Relaxed crystal structures

Fe3SnGe2 (P6/mmm), relaxed in r2SCAN:
{"group": "P6/mmm", "cell": {"a": 5.203, "c": 4.011}, "sites": [["Fe", "3f", 0.5, 0, 0], ["Sn", "1a", 0, 0, 0], ["Ge", "2d", "1/3", "2/3", 0.5]]}

Fe2GaSi (P4/mmm), relaxed in r2SCAN:
{"group": "P4/mmm", "cell": {"a": 2.771, "c": 5.665}, "sites": [["Fe", "2g", 0, 0, 0.2667], ["Ga", "1c", 0.5, 0.5, 0], ["Si", "1d", 0.5, 0.5, 0.5]]}

Fe2GaSi (Fm-3m), relaxed in r2SCAN:
{"group": "Fm-3m", "cell": {"a": 5.609}, "sites": [["Fe", "8c", 0.25, 0.25, 0.25], ["Ga", "4a", 0, 0, 0], ["Si", "4b", 0.5, 0.5, 0.5]]}
